Relaxed crystal structures

Ca2SiO4 (I4/mmm), relaxed in r2SCAN+rVV10:
{"group": "I4/mmm", "cell": {"a": 3.556, "c": 11.606}, "sites": [["Ca", "4e", 0, 0, 0.3536], ["Si", "2a", 0, 0, 0], ["O", "4c", 0, 0.5, 0], ["O", "4e", 0, 0, 0.1558]]}
